Relaxed crystal structures

Cu5Al4Si (C2/m), relaxed in r2SCAN:
{"group": "C2/m", "cell": {"a": 13.202, "b": 3.735, "c": 7.552, "beta": 130.94}, "sites": [["Cu", "2a", 0, 0, 0], ["Si", "2d", 0, 0.5, 0.5], ["Al", "4i", 0.174, 0, 0.8173], ["Al", "4i", 0.3303, 0, 0.6928], ["Cu", "4i", 0.0839, 0, 0.4051], ["Cu", "4i", 0.4212, 0, 0.1107]]}

CuAl (C2/m), relaxed in r2SCAN:
{"group": "C2/m", "cell": {"a": 12.093, "b": 4.09, "c": 7.079, "beta": 125.65}, "sites": [["Cu", "2a", 0, 0, 0], ["Al", "2d", 0, 0.5, 0.5], ["Al", "4i", 0.1737, 0, 0.8493], ["Al", "4i", 0.3255, 0, 0.6671], ["Cu", "4i", 0.0771, 0, 0.4109], ["Cu", "4i", 0.4244, 0, 0.092]]}

Li2CuSi (F-43m), relaxed in PBEsol:
{"group": "F-43m", "cell": {"a": 5.77}, "sites": [["Si", "4a", 0, 0, 0], ["Li", "4b", 0.5, 0.5, 0.5], ["Cu", "4c", 0.25, 0.25, 0.25], ["Li", "4d", 0.75, 0.75, 0.75]]}

Li7Cu4Si4 (P-43m), relaxed in r2SCAN:
{"group": "P-43m", "cell": {"a": 5.751}, "sites": [["Li", "3c", 0, 0.5, 0.5], ["Li", "4e", 0.7651, 0.7651, 0.7651], ["Cu", "1b", 0.5, 0.5, 0.5], ["Cu", "3d", 0.5, 0, 0], ["Si", "4e", 0.2391, 0.2391, 0.2391]]}

Li9Cu5Si5 (I-4), relaxed in r2SCAN:
{"group": "I-4", "cell": {"a": 9.105, "c": 5.758}, "sites": [["Li", "8g", 0.3983, 0.2038, -0.0011], ["Li", "8g", 0.1848, 0.0902, 0.7735], ["Li", "2d", 0, 0.5, 0.75], ["Cu", "2b", 0, 0, 0.5], ["Cu", "8g", 0.3061, 0.8924, -0.0038], ["Si", "8g", 0.1943, 0.0942, 0.2394], ["Si", "2c", 0, 0.5, 0.25]]}

Li7Cu4Si4 (P-4m2), relaxed in r2SCAN:
{"group": "P-4m2", "cell": {"a": 4.039, "c": 11.652}, "sites": [["Cu", "1a", 0, 0, 0], ["Cu", "2f", 0.5, 0.5, 0.2486], ["Cu", "1d", 0, 0, 0.5], ["Si", "2g", 0, 0.5, 0.1147], ["Si", "2g", 0, 0.5, 0.6276], ["Li", "2g", 0, 0.5, 0.8865], ["Li", "2g", 0, 0.5, 0.3735], ["Li", "2e", 0, 0, 0.243], ["Li", "1c", 0.5, 0.5, 0.5]]}

Li9Cu5Si5 (I-4), relaxed in PBEsol:
{"group": "I-4", "cell": {"a": 9.045, "c": 5.726}, "sites": [["Li", "8g", 0.3983, 0.2042, -0.0009], ["Li", "8g", 0.1859, 0.0903, 0.7729], ["Li", "2d", 0, 0.5, 0.75], ["Cu", "2b", 0, 0, 0.5], ["Cu", "8g", 0.3067, 0.8914, -0.0031], ["Si", "8g", 0.1935, 0.0934, 0.2376], ["Si", "2c", 0, 0.5, 0.25]]}

Li9Cu5Si5 (R3m), relaxed in r2SCAN:
{"group": "R3m", "cell": {"a": 4.111, "c": 47.424}, "sites": [["Li", "3a", 0, 0, 0], ["Cu", "3a", 0, 0, 0.6842], ["Si", "3a", 0, 0, 0.3674], ["Li", "3a", 0, 0, 0.053], ["Li", "3a", 0, 0, 0.7371], ["Cu", "3a", 0, 0, 0.4206], ["Si", "3a", 0, 0, 0.1051], ["Li", "3a", 0, 0, 0.7903], ["Li", "3a", 0, 0, 0.4725], ["Si", "3a", 0, 0, 0.1574], ["Cu", "3a", 0, 0, 0.842], ["Li", "3a", 0, 0, 0.5258], ["Li", "3a", 0, 0, 0.2104], ["Si", "3a", 0, 0, 0.8946], ["Cu", "3a", 0, 0, 0.579], ["Li", "3a", 0, 0, 0.2631], ["Li", "3a", 0, 0, 0.9468], ["Si", "3a", 0, 0, 0.6327], ["Cu", "3a", 0, 0, 0.316]]}

Li15Cu8Si8 (F-43m), relaxed in r2SCAN:
{"group": "F-43m", "cell": {"a": 11.556}, "sites": [["Li", "4b", 0.5, 0.5, 0.5], ["Li", "24g", -0.0012, 0.25, 0.25], ["Li", "16e", 0.8838, 0.8838, 0.8838], ["Li", "16e", 0.3747, 0.3747, 0.3747], ["Cu", "24f", 0.253, 0, 0], ["Cu", "4c", 0.25, 0.25, 0.25], ["Cu", "4d", 0.75, 0.75, 0.75], ["Si", "16e", 0.1211, 0.1211, 0.1211], ["Si", "16e", 0.6244, 0.6244, 0.6244]]}

Li15Cu8Si8 (R-3m), relaxed in r2SCAN:
{"group": "R-3m", "cell": {"a": 4.105, "c": 77.738}, "sites": [["Li", "3a", 0, 0, 0], ["Cu", "6c", 0, 0, 0.6775], ["Si", "6c", 0, 0, 0.3539], ["Li", "6c", 0, 0, 0.0324], ["Li", "6c", 0, 0, 0.7097], ["Cu", "6c", 0, 0, 0.387], ["Si", "6c", 0, 0, 0.0643], ["Li", "6c", 0, 0, 0.7421], ["Li", "6c", 0, 0, 0.4194], ["Cu", "6c", 0, 0, 0.0967], ["Si", "6c", 0, 0, 0.7743], ["Li", "6c", 0, 0, 0.4517], ["Li", "6c", 0, 0, 0.1291], ["Cu", "6c", 0, 0, 0.8064], ["Si", "6c", 0, 0, 0.4841], ["Li", "6c", 0, 0, 0.162]]}

Li15Cu8Si8 (R3m), relaxed in r2SCAN:
{"group": "R3m", "cell": {"a": 4.101, "c": 77.991}, "sites": [["Si", "3a", 0, 0, 0.0005], ["Si", "3a", 0, 0, 0.7096], ["Si", "3a", 0, 0, 0.4195], ["Si", "3a", 0, 0, 0.1292], ["Si", "3a", 0, 0, 0.8388], ["Si", "3a", 0, 0, 0.5484], ["Si", "3a", 0, 0, 0.2584], ["Si", "3a", 0, 0, 0.9687], ["Cu", "3a", 0, 0, 0.6774], ["Cu", "3a", 0, 0, 0.3873], ["Cu", "3a", 0, 0, 0.0969], ["Cu", "3a", 0, 0, 0.8066], ["Cu", "3a", 0, 0, 0.5164], ["Cu", "3a", 0, 0, 0.2262], ["Cu", "3a", 0, 0, 0.9352], ["Cu", "3a", 0, 0, 0.6449], ["Li", "3a", 0, 0, 0.3555], ["Li", "3a", 0, 0, 0.0326], ["Li", "3a", 0, 0, 0.0647], ["Li", "3a", 0, 0, 0.7419], ["Li", "3a", 0, 0, 0.7743], ["Li", "3a", 0, 0, 0.4517], ["Li", "3a", 0, 0, 0.4841], ["Li", "3a", 0, 0, 0.1615], ["Li", "3a", 0, 0, 0.1939], ["Li", "3a", 0, 0, 0.871], ["Li", "3a", 0, 0, 0.9033], ["Li", "3a", 0, 0, 0.5807], ["Li", "3a", 0, 0, 0.6129], ["Li", "3a", 0, 0, 0.29], ["Li", "3a", 0, 0, 0.3222]]}
